Relaxed crystal structures

Sr9Bi4O3 (I4mm), relaxed in r2SCAN:
{"group": "I4mm", "cell": {"a": 5.062, "c": 37.915}, "sites": [["Bi", "2a", 0, 0, 0.5], ["Bi", "2a", 0, 0, 0.6264], ["Bi", "2a", 0, 0, 0.3656], ["Bi", "2a", 0, 0, 0.2325], ["Sr", "4b", 0, 0.5, 0.0615], ["Sr", "4b", 0, 0.5, 0.9429], ["Sr", "4b", 0, 0.5, 0.7946], ["Sr", "2a", 0, 0, 0.1366], ["Sr", "2a", 0, 0, 0.8675], ["Sr", "2a", 0, 0, 0.7124], ["O", "2a", 0, 0, 0.0733], ["O", "2a", 0, 0, 0.9299], ["O", "2a", 0, 0, 0.7995]]}

Sr5Bi2O2 (Pbam), relaxed in r2SCAN:
{"group": "Pbam", "cell": {"a": 7.263, "b": 14.147, "c": 5.045}, "sites": [["Bi", "4g", 0.288, 0.366, 0], ["O", "4h", 0.243, 0.1315, 0.5], ["Sr", "2b", 0, 0, 0.5], ["Sr", "4g", 0.287, 0.1073, 0], ["Sr", "4h", 0.0343, 0.2666, 0.5]]}

Sr13Bi6O4 (P4/mmm), relaxed in r2SCAN:
{"group": "P4/mmm", "cell": {"a": 5.039, "c": 28.151}, "sites": [["Bi", "1c", 0.5, 0.5, 0], ["Bi", "2h", 0.5, 0.5, 0.1711], ["Bi", "2g", 0, 0, 0.318], ["Bi", "1b", 0, 0, 0.5], ["Sr", "4i", 0, 0.5, 0.0801], ["Sr", "2g", 0, 0, 0.1822], ["Sr", "2h", 0.5, 0.5, 0.2848], ["Sr", "4i", 0, 0.5, 0.4007], ["Sr", "1d", 0.5, 0.5, 0.5], ["O", "2g", 0, 0, 0.0982], ["O", "2h", 0.5, 0.5, 0.4123]]}

Sr6Bi3O (Fmm2), relaxed in r2SCAN:
{"group": "Fmm2", "cell": {"a": 21.471, "b": 7.156, "c": 17.85}, "sites": [["Sr", "16e", 0.0864, 0.2574, 0], ["Sr", "8b", 0.25, 0.25, 0.0015], ["Sr", "4a", 0, 0, 0.1741], ["Sr", "4a", 0, 0, 0.8239], ["Sr", "8d", 0.333, 0, 0.1631], ["Sr", "8d", 0.3314, 0, 0.8226], ["Bi", "4a", 0, 0, 0.3639], ["Bi", "4a", 0, 0, 0.6355], ["Bi", "8d", 0.3319, 0, 0.3618], ["Bi", "8d", 0.3342, 0, 0.6363], ["O", "8d", 0.3324, 0, 0.0149]]}

Sr13Bi6O4 (Cm), relaxed in r2SCAN:
{"group": "Cm", "cell": {"a": 28.722, "b": 5.004, "c": 10.031, "beta": 100.11}, "sites": [["Sr", "2a", 0.9064, 0, 0.9532], ["Sr", "2a", 0.9118, 0, 0.4594], ["Sr", "2a", 0.9089, 0.5, 0.2068], ["Sr", "2a", 0.9089, 0.5, 0.7056], ["Sr", "2a", 0.8029, 0, 0.1557], ["Sr", "2a", 0.7957, 0, 0.6473], ["Sr", "2a", 0.0086, 0, 0.242], ["Sr", "2a", 0.0091, 0, 0.7714], ["Sr", "2a", 0.0982, 0, 0.5506], ["Sr", "2a", 0.0994, 0.5, 0.2646], ["Sr", "2a", 0.0998, 0.5, 0.8382], ["Sr", "2a", 0.1949, 0, 0.3355], ["Sr", "2a", 0.1948, 0, 0.8629], ["Bi", "2a", 0.8224, 0.5, 0.9105], ["Bi", "2a", 0.8241, 0.5, 0.4157], ["Bi", "2a", 0.9971, 0.5, 1.001], ["Bi", "2a", 0.0027, 0.5, 0.5024], ["Bi", "2a", 0.1887, 0.5, 0.0966], ["Bi", "2a", 0.1791, 0.5, 0.5908], ["O", "2a", 0.9143, 0, 0.2083], ["O", "2a", 0.9181, 0, 0.7113], ["O", "2a", 0.0948, 0, 0.3076], ["O", "2a", 0.0958, 0, 0.7909]]}

Sr4Bi2O (I4/mmm), relaxed in SCAN:
{"group": "I4/mmm", "cell": {"a": 5.005, "c": 17.38}, "sites": [["Sr", "4c", 0, 0.5, 0], ["Sr", "4e", 0, 0, 0.1662], ["Bi", "4e", 0, 0, 0.3611], ["O", "2a", 0, 0, 0]]}

Sr4Bi2O (P4/nmm), relaxed in SCAN:
{"group": "P4/nmm", "origin": 2, "cell": {"a": 5.16, "c": 17.368}, "sites": [["Sr", "2a", 0.75, 0.25, 0], ["Sr", "4f", 0.75, 0.25, 0.2565], ["Sr", "2c", 0.25, 0.25, 0.5831], ["Bi", "2c", 0.25, 0.25, 0.1176], ["Bi", "2c", 0.25, 0.25, 0.3871], ["O", "2c", 0.25, 0.25, 0.7241]]}

Sr13Bi6O4 (P4mm), relaxed in r2SCAN:
{"group": "P4mm", "cell": {"a": 5.045, "c": 27.856}, "sites": [["Bi", "1b", 0.5, 0.5, 0], ["Bi", "1b", 0.5, 0.5, 0.1718], ["Bi", "1b", 0.5, 0.5, 0.8159], ["Bi", "1b", 0.5, 0.5, 0.635], ["Bi", "1a", 0, 0, 0.3168], ["Bi", "1a", 0, 0, 0.4925], ["Sr", "2c", 0.5, 0, 0.0847], ["Sr", "2c", 0.5, 0, 0.9228], ["Sr", "2c", 0.5, 0, 0.7204], ["Sr", "1a", 0, 0, 0.1872], ["Sr", "1a", 0, 0, 0.8195], ["Sr", "1a", 0, 0, 0.6103], ["Sr", "2c", 0.5, 0, 0.4042], ["Sr", "1b", 0.5, 0.5, 0.2891], ["Sr", "1b", 0.5, 0.5, 0.5057], ["O", "1a", 0, 0, 0.1004], ["O", "1a", 0, 0, 0.9041], ["O", "1a", 0, 0, 0.7256], ["O", "1b", 0.5, 0.5, 0.4151]]}
